Relaxed structures from a DFT study of a C dangling bond (backed by three Si) near the interface of SiO2 on the polar faces of 4H-SiC (model 3)

They can include metastable forms and reference structures, such as a clean host or a free molecule. Learned potentials proposed many of the starting structures, and made any amorphous part.

A reaction's end (C91H9O62Si119, net moment 1 μB), relaxed in r2SCAN:
281
Lattice="11.0972 0 0 -0.4268 11.089 0 -0.2774 0.1456 26.3739" pbc="T T T"
C 4.116 4.495 0.597
C 3.269 7.483 0.583
C 0.036 0.048 0.74
C 8.025 0.784 0.662
C 5.026 1.524 0.693
C 1.961 2.18 0.748
C 7.127 3.765 0.665
C 1.149 5.221 0.735
C 5.504 9.643 0.67
C 9.291 5.968 0.783
C 6.307 6.709 0.753
C 0.329 8.169 0.786
C 8.506 8.981 0.814
C 2.41 10.406 0.834
C 10.116 3.004 0.897
Si 3.715 2.751 1.232
Si 9.763 1.243 1.266
Si 6.735 2.026 1.301
Si 0.733 3.498 1.329
Si 8.831 4.251 1.316
Si 5.843 4.982 1.296
Si 2.861 5.738 1.258
Si 8.024 7.204 1.337
Si 5.007 7.94 1.294
Si 4.185 10.883 1.275
Si -0.11 6.452 1.361
Si 2.024 8.655 1.369
Si 10.226 9.442 1.401
Si 7.168 10.181 1.362
Si 1.621 0.542 1.614
C 9.724 1.265 3.206
C 6.725 2.02 3.192
C 3.721 2.759 3.162
C 0.751 3.498 3.233
C 8.845 4.24 3.221
C 5.854 4.979 3.188
C 2.881 5.728 3.172
C -0.102 6.456 3.245
C 8.011 7.215 3.224
C 5.005 7.939 3.192
C 7.161 10.16 3.235
C 4.165 10.886 3.192
C 2.035 8.663 3.257
C 10.173 9.421 3.279
C 1.611 0.54 3.405
Si 6.298 0.296 3.843
Si 8.436 2.506 3.833
Si 5.435 3.254 3.815
Si 2.461 4 3.828
Si 7.568 5.477 3.837
Si 4.579 6.214 3.826
Si 6.718 8.43 3.844
Si 3.341 1.046 3.881
Si 0.309 1.789 3.902
Si 10.562 4.733 3.857
Si 1.606 6.941 3.867
Si 9.722 7.692 3.875
Si 3.739 9.166 3.856
Si 0.764 9.883 3.942
Si 8.874 10.644 3.873
C 6.298 0.292 5.738
C 8.434 2.509 5.733
C 5.441 3.254 5.717
C 2.462 3.998 5.733
C 7.573 5.474 5.734
C 4.584 6.214 5.726
C 6.718 8.425 5.739
C 3.327 1.043 5.769
C 0.318 1.784 5.784
C 10.57 4.736 5.752
C 1.608 6.948 5.761
C 9.717 7.691 5.767
C 3.737 9.171 5.753
C 0.758 9.898 5.815
C 8.866 10.642 5.765
Si 6.721 2.02 6.349
Si 5.862 4.982 6.349
Si 1.609 0.55 6.404
Si 9.71 1.281 6.383
Si 3.74 2.771 6.369
Si 0.756 3.511 6.384
Si 8.861 4.241 6.356
Si 2.885 5.719 6.375
Si -0.098 6.461 6.388
Si 8.005 7.198 6.369
Si 5.011 7.933 6.37
Si 2.039 8.666 6.409
Si 10.141 9.411 6.413
Si 7.153 10.145 6.371
Si 4.169 10.891 6.382
C 6.719 2.016 8.233
C 8.869 4.245 8.239
C 5.86 4.983 8.236
C 1.603 0.551 8.298
C 9.714 1.277 8.259
C 3.732 2.77 8.252
C 0.76 3.511 8.274
C 2.881 5.722 8.267
C -0.092 6.472 8.28
C 8.011 7.2 8.253
C 5.008 7.931 8.26
C 2.033 8.672 8.299
C 10.143 9.416 8.304
C 7.154 10.138 8.259
C 4.161 10.889 8.265
Si 7.153 3.751 8.838
Si 10.987 0.055 8.933
Si 8.006 0.78 8.865
Si 5.002 1.534 8.875
Si 2.039 2.28 8.921
Si 10.144 3.001 8.877
Si 4.151 4.487 8.891
Si 1.178 5.237 8.915
Si 9.297 5.977 8.884
Si 6.306 6.71 8.872
Si 3.304 7.436 8.925
Si 0.327 8.193 8.948
Si 8.441 8.913 8.923
Si 5.442 9.655 8.887
Si 2.455 10.399 8.92
C 7.999 0.768 10.738
C 7.158 3.753 10.702
C 10.98 0.064 10.844
C 4.991 1.533 10.759
C 2.041 2.287 10.83
C 10.145 2.991 10.757
C 4.142 4.488 10.785
C 1.173 5.241 10.816
C 9.314 5.982 10.77
C 6.314 6.713 10.751
C 3.295 7.432 10.836
C 8.451 8.904 10.838
C 5.439 9.649 10.773
C 2.451 10.405 10.815
C 0.333 8.209 10.869
Si 6.718 2.02 11.289
Si 8.876 4.245 11.316
Si 5.871 4.984 11.314
Si 1.603 0.558 11.445
Si 9.663 1.292 11.431
Si 0.736 3.515 11.417
Si 8.02 7.158 11.443
Si 5.02 7.918 11.397
Si 7.151 10.137 11.393
Si 4.167 10.89 11.397
Si 3.757 2.779 11.473
Si 2.869 5.701 11.48
Si -0.09 6.478 11.469
Si 2.046 8.696 11.498
Si 10.146 9.437 11.52
C 6.713 2.001 13.1
C 8.902 4.257 13.138
C 5.853 4.99 13.13
C 1.603 0.592 13.328
C 0.706 3.521 13.297
C 5.025 7.886 13.272
C 7.136 10.113 13.268
C 4.186 10.887 13.281
C 9.61 1.302 13.357
C 2.862 5.68 13.442
C -0.065 6.491 13.389
C 8.024 7.114 13.371
C 2.078 8.726 13.436
C 3.788 2.786 13.454
C 10.151 9.463 13.485
Si 6.319 0.337 13.778
Si 0.235 1.799 13.849
Si 3.357 1.029 13.924
Si 8.281 2.657 13.867
Si 5.645 3.304 13.898
Si 10.511 4.763 13.891
Si 7.534 5.269 13.89
Si 4.63 6.143 13.87
Si 6.737 8.356 13.853
Si 2.384 3.919 14.05
Si 1.648 6.999 14.043
Si 9.713 7.687 14.024
Si 3.851 9.165 13.972
Si 8.775 10.664 14.005
Si 0.803 9.997 14.075
C 7.162 3.732 15.117
O 6.439 0.555 15.395
O 3.418 0.853 15.548
O 0.084 1.871 15.462
O 10.209 4.834 15.521
O 4.851 5.946 15.482
H 9.7 7.654 15.507
O 6.699 8.258 15.48
O 4.22 9.149 15.606
O 8.453 10.68 15.64
O 2.042 3.643 15.685
O 1.773 7.196 15.681
O 1.01 10.249 15.722
H 7.168 3.726 16.202
Si 1.004 2.653 16.53
Si 5.543 8.751 16.504
Si 7.104 11.106 16.458
Si 2.394 0.175 16.601
Si 10.507 4.891 17.107
Si 4.71 6.048 17.079
Si 1.866 6.754 17.236
O 1.697 1.452 17.346
O 6.294 9.956 17.29
O 7.907 1.21 17.461
O -0.011 3.434 17.521
O 0.589 5.873 17.513
O 3.177 5.865 17.498
O 5.203 7.537 17.517
O 5.523 4.866 17.798
O 2.727 10.538 17.814
O 9.312 5.516 18.011
O 1.837 7.857 18.419
Si 7.614 1.671 18.959
O 7.06 3.188 19.014
Si 5.742 4.106 19.206
Si 9.624 6.289 19.433
O 10.513 7.665 19.42
Si 2.591 10.54 19.428
O 4.487 3.171 19.622
O 6.537 0.689 19.687
Si 0.919 8.224 19.718
O 9.011 1.595 19.773
O 1.17 9.834 19.842
O 3.85 9.633 19.916
O 8.177 6.698 20.006
O 3.073 0.947 20.064
O 5.992 5.222 20.345
O 10.418 5.185 20.329
O 5.877 7.877 20.501
Si 3.863 2.185 20.759
Si 6.774 6.566 20.785
Si 4.788 8.948 21.04
O 1.367 7.618 21.165
Si 6.294 0.609 21.301
Si 9.071 1.69 21.381
O 5.039 1.547 21.676
O 2.942 3.061 21.75
O 9.442 3.189 21.804
Si 10.364 4.508 21.794
O 5.603 10.166 21.754
O 10.136 0.653 22.001
O 7.619 1.247 21.979
O 2.839 5.713 22.084
O 3.817 8.155 22.05
Si 2.482 7.284 22.293
O 0.719 4.184 22.392
O 7.103 6.411 22.367
Si 2.316 4.273 22.605
O 9.634 5.572 22.745
O 8.751 9.623 23.249
Si 8.254 6.003 23.417
Si 9.504 11.049 23.439
O 2.02 7.593 23.854
O -0.124 11.018 24.11
O 2.698 4.2 24.197
O 8.669 7.272 24.31
Si 8.064 8.737 24.418
O 9.021 0.808 24.459
O 7.756 4.913 24.475
O 6.456 8.623 24.518
H -0.363 3.366 24.585
H 10.002 3.493 24.603
O 5.271 4.121 24.602
O 7.15 2.431 24.656
O 3.961 9.11 24.683
O 5.949 11.109 24.662
O 4.083 6.405 24.758
Si 3.169 7.73 25.047
Si 3.913 4.821 25.102
Si 7.59 0.99 25.183
Si 6.756 3.877 25.185
Si 5.385 9.675 25.187
Si 0.825 0.384 25.559
O 1.385 1.951 25.701
O 8.548 9.431 25.789
O 1.742 10.53 25.783
H 4.753 1.654 25.967
H 0.818 5.362 26.01
H 6.05 6.854 26.031
H 9.048 6.128 26.068
H 0.051 8.327 26.062

A reaction's end (C91H9O62Si119, net moment 1 μB), relaxed in r2SCAN:
281
Lattice="11.0972 0 0 -0.4268 11.089 0 -0.2774 0.1456 26.3739" pbc="T T T"
C 4.118 4.496 0.598
C 3.268 7.484 0.583
C 0.033 0.053 0.743
C 8.027 0.788 0.666
C 5.025 1.525 0.693
C 10.123 3.011 0.737
C 7.131 3.764 0.67
C 1.149 5.219 0.739
C 5.505 9.644 0.671
C 1.956 2.183 0.75
C 9.293 5.966 0.787
C 6.308 6.709 0.753
C 0.328 8.172 0.786
C 8.506 8.982 0.814
C 2.411 10.409 0.836
Si 3.712 2.752 1.231
Si 9.766 1.262 1.272
Si 6.733 2.027 1.303
Si 0.721 3.497 1.334
Si 8.843 4.242 1.318
Si 5.845 4.981 1.297
Si 2.86 5.738 1.259
Si 8.025 7.203 1.337
Si 5.007 7.94 1.294
Si 4.185 10.884 1.276
Si -0.11 6.455 1.362
Si 2.024 8.656 1.369
Si 10.225 9.445 1.401
Si 7.17 10.183 1.363
Si 1.621 0.543 1.616
C 9.725 1.273 3.197
C 6.723 2.02 3.193
C 3.719 2.76 3.161
C 0.744 3.497 3.227
C 8.85 4.236 3.213
C 5.855 4.979 3.188
C 2.88 5.729 3.173
C -0.101 6.457 3.246
C 8.012 7.215 3.224
C 5.005 7.939 3.192
C 7.161 10.161 3.236
C 4.165 10.886 3.193
C 2.035 8.664 3.257
C 10.173 9.424 3.279
C 1.61 0.541 3.406
Si 6.297 0.296 3.844
Si 8.435 2.507 3.833
Si 5.433 3.255 3.815
Si 2.455 3.999 3.825
Si 7.572 5.474 3.833
Si 4.579 6.214 3.826
Si 6.719 8.43 3.844
Si 3.341 1.046 3.881
Si 0.307 1.791 3.903
Si 10.561 4.734 3.857
Si 1.606 6.942 3.867
Si 9.722 7.694 3.875
Si 3.739 9.167 3.856
Si 0.764 9.884 3.942
Si 8.875 10.65 3.87
C 6.298 0.292 5.738
C 8.434 2.509 5.733
C 5.44 3.254 5.717
C 2.459 3.998 5.73
C 7.575 5.474 5.731
C 4.584 6.214 5.726
C 6.718 8.425 5.739
C 3.326 1.043 5.769
C 0.318 1.785 5.784
C 10.569 4.737 5.752
C 1.608 6.948 5.761
C 9.717 7.693 5.767
C 3.737 9.171 5.753
C 0.758 9.898 5.815
C 8.866 10.645 5.763
Si 6.721 2.02 6.349
Si 5.863 4.982 6.348
Si 1.608 0.551 6.404
Si 9.71 1.282 6.383
Si 3.739 2.772 6.368
Si 0.755 3.512 6.384
Si 8.861 4.241 6.356
Si 2.885 5.719 6.374
Si -0.098 6.462 6.388
Si 8.005 7.198 6.367
Si 5.011 7.934 6.37
Si 2.038 8.667 6.409
Si 10.14 9.412 6.412
Si 7.153 10.146 6.37
Si 4.169 10.892 6.382
C 6.718 2.016 8.233
C 8.869 4.246 8.239
C 5.86 4.983 8.236
C 1.603 0.552 8.298
C 9.714 1.278 8.26
C 3.732 2.77 8.251
C 0.759 3.511 8.274
C 2.881 5.722 8.267
C -0.093 6.473 8.28
C 8.011 7.2 8.252
C 5.008 7.931 8.26
C 2.033 8.672 8.299
C 10.142 9.417 8.303
C 7.154 10.138 8.258
C 4.16 10.889 8.265
Si 7.153 3.751 8.838
Si 10.987 0.055 8.933
Si 8.005 0.78 8.865
Si 5.001 1.534 8.874
Si 2.038 2.28 8.921
Si 10.144 3.001 8.877
Si 4.151 4.487 8.89
Si 1.178 5.237 8.915
Si 9.297 5.977 8.884
Si 6.306 6.71 8.871
Si 3.304 7.436 8.925
Si 0.327 8.194 8.948
Si 8.441 8.913 8.923
Si 5.442 9.655 8.887
Si 2.455 10.4 8.919
C 7.999 0.768 10.738
C 7.158 3.753 10.703
C 10.979 0.063 10.845
C 4.991 1.533 10.759
C 2.041 2.287 10.83
C 10.145 2.991 10.758
C 4.142 4.488 10.785
C 1.173 5.24 10.816
C 9.314 5.982 10.77
C 6.314 6.713 10.751
C 3.295 7.432 10.836
C 8.451 8.904 10.838
C 5.439 9.648 10.773
C 2.451 10.405 10.815
C 0.333 8.209 10.869
Si 6.718 2.02 11.289
Si 8.876 4.245 11.316
Si 5.871 4.984 11.313
Si 1.602 0.558 11.445
Si 9.663 1.291 11.431
Si 0.736 3.515 11.417
Si 8.02 7.158 11.442
Si 5.02 7.918 11.397
Si 7.15 10.137 11.393
Si 4.167 10.89 11.396
Si 3.757 2.779 11.472
Si 2.868 5.701 11.48
Si -0.09 6.478 11.469
Si 2.046 8.696 11.498
Si 10.146 9.437 11.52
C 6.712 2 13.1
C 8.902 4.257 13.139
C 5.853 4.989 13.13
C 1.603 0.592 13.329
C 0.706 3.521 13.298
C 5.025 7.885 13.272
C 7.136 10.113 13.268
C 4.186 10.886 13.28
C 9.61 1.302 13.358
C 2.862 5.68 13.442
C -0.065 6.49 13.39
C 8.024 7.113 13.371
C 2.078 8.725 13.436
C 3.788 2.785 13.454
C 10.151 9.463 13.485
Si 6.319 0.336 13.778
Si 0.235 1.798 13.849
Si 3.357 1.028 13.924
Si 8.281 2.656 13.867
Si 5.645 3.303 13.898
Si 10.51 4.763 13.892
Si 7.533 5.269 13.89
Si 4.63 6.143 13.87
Si 6.737 8.356 13.853
Si 2.384 3.918 14.05
Si 1.648 6.999 14.043
Si 9.713 7.686 14.024
Si 3.851 9.165 13.971
Si 8.774 10.664 14.005
Si 0.803 9.996 14.076
C 7.161 3.731 15.117
O 6.439 0.555 15.395
O 3.419 0.852 15.548
O 0.085 1.869 15.463
O 10.209 4.832 15.523
O 4.851 5.945 15.483
H 9.7 7.654 15.507
O 6.699 8.257 15.48
O 4.22 9.148 15.605
O 8.453 10.679 15.64
O 2.043 3.642 15.685
O 1.773 7.196 15.681
O 1.011 10.247 15.723
H 7.168 3.725 16.203
Si 1.006 2.651 16.531
Si 5.542 8.749 16.504
Si 7.104 11.104 16.458
Si 2.397 0.173 16.601
Si 10.508 4.888 17.109
Si 4.71 6.047 17.08
Si 1.866 6.753 17.236
O 1.699 1.45 17.347
O 6.294 9.954 17.29
O 7.907 1.207 17.462
O -0.007 3.432 17.522
O 0.588 5.873 17.513
O 3.177 5.863 17.498
O 5.203 7.536 17.517
O 5.522 4.865 17.8
O 2.729 10.536 17.814
O 9.314 5.509 18.019
O 1.838 7.855 18.421
Si 7.612 1.667 18.961
O 7.058 3.184 19.015
Si 5.741 4.103 19.207
Si 9.626 6.286 19.438
O 10.513 7.662 19.421
Si 2.593 10.536 19.428
O 4.485 3.169 19.624
O 6.536 0.685 19.689
Si 0.919 8.222 19.718
O 9.009 1.593 19.776
O 1.171 9.832 19.842
O 3.85 9.626 19.917
O 8.18 6.694 20.012
O 3.076 0.943 20.065
O 5.992 5.218 20.347
O 10.422 5.186 20.34
O 5.881 7.873 20.512
Si 3.863 2.183 20.76
Si 6.777 6.559 20.791
Si 4.787 8.943 21.044
O 1.365 7.618 21.167
Si 6.292 0.605 21.303
Si 9.068 1.689 21.382
O 5.039 1.547 21.678
O 2.94 3.057 21.75
O 9.434 3.19 21.805
Si 10.365 4.504 21.802
O 5.598 10.163 21.757
O 10.136 0.657 22.005
O 7.618 1.242 21.982
O 2.827 5.708 22.088
O 3.816 8.148 22.052
Si 2.478 7.281 22.296
O 0.715 4.167 22.405
O 7.111 6.394 22.371
Si 2.314 4.265 22.612
O 9.647 5.566 22.765
O 8.744 9.629 23.251
Si 8.261 5.997 23.427
Si 9.502 11.052 23.442
O 2.017 7.594 23.856
O -0.126 11.015 24.113
O 2.706 4.194 24.2
O 8.67 7.274 24.31
H 10.539 3.159 24.363
Si 8.06 8.738 24.419
O 9.024 0.818 24.463
O 7.772 4.907 24.487
O 6.453 8.619 24.519
O 5.28 4.132 24.604
O 7.144 2.429 24.659
O 3.959 9.112 24.684
O 5.954 11.105 24.663
O 4.081 6.407 24.756
Si 3.167 7.731 25.048
Si 3.917 4.824 25.104
Si 7.589 0.99 25.188
Si 6.76 3.877 25.191
Si 5.384 9.674 25.189
Si 0.821 0.388 25.561
O 1.371 1.961 25.703
O 8.543 9.435 25.788
O 1.743 10.541 25.785
H 4.753 1.654 25.968
H 9.885 3.182 26.005
H 0.816 5.356 26.013
H 6.05 6.854 26.032
H 9.05 6.124 26.072
H 0.051 8.329 26.062

A reaction's end (C91H7O62Si119, net moment 1 μB), relaxed in r2SCAN:
279
Lattice="11.0972 0 0 -0.4268 11.089 0 -0.2774 0.1456 26.3739" pbc="T T T"
C 4.121 4.499 0.595
C 3.271 7.488 0.579
C 0.038 0.052 0.735
C 8.027 0.788 0.658
C 5.029 1.527 0.688
C 1.961 2.185 0.74
C 7.129 3.767 0.664
C 1.153 5.226 0.729
C 6.31 6.712 0.749
C 5.506 9.647 0.666
C 9.294 5.973 0.78
C 0.331 8.174 0.781
C 8.508 8.986 0.81
C 2.413 10.412 0.83
C 10.121 3.009 0.878
Si 3.716 2.754 1.225
Si 9.766 1.248 1.259
Si 6.737 2.029 1.298
Si 0.737 3.503 1.32
Si 8.834 4.255 1.309
Si 5.846 4.985 1.294
Si 2.864 5.742 1.254
Si 8.026 7.208 1.333
Si 5.009 7.944 1.29
Si 4.187 10.886 1.271
Si -0.107 6.457 1.356
Si 2.027 8.66 1.364
Si 10.228 9.446 1.396
Si 7.17 10.185 1.359
Si 1.623 0.546 1.609
C 9.727 1.271 3.2
C 6.727 2.023 3.189
C 3.723 2.762 3.156
C 0.752 3.502 3.226
C 8.848 4.243 3.215
C 5.856 4.982 3.185
C 2.883 5.732 3.168
C -0.099 6.46 3.241
C 8.014 7.219 3.22
C 5.007 7.943 3.188
C 7.163 10.164 3.232
C 4.168 10.889 3.189
C 2.038 8.667 3.252
C 10.175 9.425 3.274
C 1.613 0.544 3.4
Si 6.3 0.299 3.84
Si 8.438 2.51 3.828
Si 5.437 3.257 3.811
Si 2.462 4.003 3.822
Si 7.571 5.48 3.832
Si 4.581 6.217 3.823
Si 6.721 8.434 3.84
Si 3.343 1.049 3.876
Si 0.311 1.794 3.897
Si 10.564 4.737 3.852
Si 1.609 6.944 3.863
Si 9.724 7.696 3.871
Si 3.741 9.17 3.852
Si 0.766 9.887 3.937
Si 8.877 10.648 3.868
C 6.3 0.295 5.734
C 8.436 2.512 5.729
C 5.442 3.256 5.713
C 2.463 4.001 5.728
C 10.572 4.739 5.748
C 7.576 5.477 5.729
C 4.586 6.217 5.722
C 6.72 8.428 5.736
C 3.739 9.174 5.75
C 3.329 1.045 5.764
C 0.32 1.788 5.779
C 1.611 6.951 5.757
C 9.719 7.694 5.763
C 0.76 9.901 5.811
C 8.868 10.646 5.761
Si 6.724 2.022 6.346
Si 5.865 4.984 6.345
Si 1.611 0.553 6.4
Si 9.713 1.284 6.379
Si 3.742 2.774 6.365
Si 0.758 3.514 6.38
Si 8.863 4.244 6.352
Si 2.887 5.721 6.371
Si -0.096 6.464 6.384
Si 8.007 7.201 6.365
Si 5.013 7.936 6.367
Si 2.041 8.669 6.405
Si 10.143 9.414 6.409
Si 7.155 10.148 6.367
Si 4.171 10.894 6.378
C 6.721 2.018 8.229
C 3.734 2.772 8.248
C 8.871 4.248 8.235
C 5.862 4.985 8.233
C 8.013 7.203 8.249
C 1.605 0.554 8.294
C 9.716 1.28 8.256
C 0.762 3.513 8.271
C 2.883 5.724 8.263
C -0.09 6.474 8.276
C 5.01 7.933 8.257
C 2.035 8.674 8.296
C 10.145 9.419 8.3
C 7.156 10.14 8.255
C 4.163 10.891 8.261
Si 7.155 3.753 8.835
Si 10.989 0.057 8.929
Si 8.008 0.782 8.862
Si 5.004 1.536 8.871
Si 2.041 2.282 8.917
Si 10.146 3.003 8.874
Si 4.153 4.489 8.887
Si 1.18 5.239 8.912
Si 9.299 5.979 8.881
Si 6.308 6.712 8.868
Si 3.306 7.438 8.921
Si 0.329 8.195 8.945
Si 8.443 8.915 8.92
Si 5.444 9.657 8.884
Si 2.457 10.402 8.916
C 8.001 0.77 10.735
C 7.16 3.755 10.699
C 6.316 6.715 10.747
C 10.982 0.065 10.841
C 4.993 1.535 10.756
C 2.043 2.289 10.827
C 10.147 2.993 10.754
C 4.144 4.49 10.782
C 1.175 5.242 10.813
C 9.316 5.983 10.767
C 3.297 7.433 10.833
C 8.453 8.905 10.835
C 5.441 9.65 10.77
C 2.453 10.406 10.811
C 0.335 8.21 10.867
Si 6.72 2.022 11.286
Si 8.878 4.247 11.313
Si 5.873 4.986 11.31
Si 1.605 0.56 11.442
Si 9.665 1.293 11.428
Si 0.738 3.516 11.414
Si 8.022 7.16 11.439
Si 5.022 7.919 11.394
Si 7.153 10.139 11.39
Si 4.17 10.892 11.393
Si 3.759 2.78 11.469
Si 2.871 5.703 11.477
Si -0.088 6.479 11.466
Si 2.048 8.698 11.495
Si 10.148 9.438 11.518
C 6.715 2.002 13.097
C 8.904 4.258 13.136
C 5.855 4.991 13.127
C 1.605 0.593 13.325
C 0.708 3.522 13.295
C 5.027 7.886 13.269
C 7.138 10.114 13.266
C 4.189 10.887 13.277
C 9.612 1.303 13.355
C 2.864 5.681 13.439
C -0.064 6.491 13.388
C 8.026 7.115 13.368
C 2.079 8.726 13.432
C 3.791 2.786 13.451
C 10.153 9.465 13.483
Si 6.321 0.338 13.776
Si 0.238 1.799 13.847
Si 3.36 1.029 13.921
Si 8.282 2.658 13.864
Si 5.647 3.305 13.895
Si 10.512 4.763 13.89
Si 7.535 5.27 13.887
Si 4.632 6.144 13.868
Si 6.739 8.357 13.85
Si 2.387 3.919 14.046
Si 1.65 7 14.04
Si 9.714 7.688 14.022
Si 3.853 9.166 13.968
Si 8.776 10.666 14.003
Si 0.806 9.997 14.073
C 7.163 3.733 15.114
O 6.44 0.557 15.393
O 3.423 0.85 15.545
O 0.09 1.869 15.46
O 10.207 4.829 15.522
O 4.853 5.944 15.48
H 9.701 7.655 15.505
O 6.7 8.257 15.477
O 4.221 9.149 15.602
O 8.454 10.682 15.639
O 2.048 3.641 15.681
O 1.775 7.2 15.678
O 1.014 10.247 15.72
H 7.169 3.727 16.2
Si 1.012 2.65 16.528
Si 5.543 8.75 16.5
Si 7.104 11.106 16.457
Si 2.401 0.171 16.599
Si 10.509 4.884 17.108
Si 4.708 6.048 17.078
Si 1.864 6.755 17.232
O 1.705 1.449 17.344
O 6.294 9.955 17.287
O 7.904 1.207 17.465
O 0.001 3.431 17.52
O 0.585 5.876 17.504
O 3.174 5.865 17.494
O 5.202 7.537 17.514
O 5.515 4.865 17.803
O 2.731 10.533 17.813
O 9.318 5.493 18.027
O 1.834 7.854 18.418
Si 7.604 1.667 18.963
O 7.044 3.181 19.016
Si 5.73 4.103 19.21
Si 9.629 6.269 19.447
O 10.512 7.648 19.425
Si 2.588 10.531 19.427
O 4.472 3.172 19.629
O 6.531 0.68 19.691
Si 0.915 8.22 19.717
O 9.001 1.603 19.781
O 1.162 9.831 19.835
O 3.839 9.616 19.92
O 8.181 6.677 20.016
O 3.072 0.938 20.065
O 5.984 5.218 20.351
O 10.427 5.17 20.352
O 5.886 7.873 20.507
Si 3.853 2.18 20.763
Si 6.776 6.556 20.792
Si 4.783 8.933 21.042
O 1.364 7.623 21.166
Si 6.284 0.6 21.304
Si 9.058 1.689 21.388
O 5.033 1.545 21.678
O 2.925 3.048 21.755
O 9.414 3.188 21.827
Si 10.359 4.493 21.818
O 5.586 10.158 21.758
O 10.134 0.658 21.999
O 7.611 1.231 21.985
O 3.821 8.124 22.048
O 2.797 5.696 22.09
Si 2.472 7.273 22.295
O 0.696 4.139 22.441
O 7.108 6.397 22.373
Si 2.297 4.252 22.623
O 9.646 5.569 22.768
O 8.741 9.636 23.249
Si 8.26 6.002 23.427
Si 9.504 11.057 23.438
O 2.015 7.597 23.855
O -0.124 11.016 24.107
O 2.707 4.189 24.206
O 8.673 7.28 24.308
Si 8.061 8.742 24.416
O 9.032 0.83 24.458
O 7.77 4.915 24.489
O 6.454 8.618 24.517
O 5.281 4.136 24.599
O 7.138 2.43 24.653
O 3.961 9.114 24.678
O 5.961 11.104 24.655
O 4.079 6.409 24.751
Si 3.168 7.734 25.044
Si 3.919 4.825 25.101
Si 7.595 0.994 25.179
Si 6.761 3.879 25.185
Si 5.387 9.676 25.183
Si 0.824 0.393 25.553
O 1.369 1.965 25.693
O 8.543 9.441 25.785
O 1.745 10.545 25.779
H 4.758 1.656 25.963
H 0.822 5.367 26.004
H 6.051 6.856 26.028
H 9.052 6.134 26.065
H 0.053 8.332 26.057
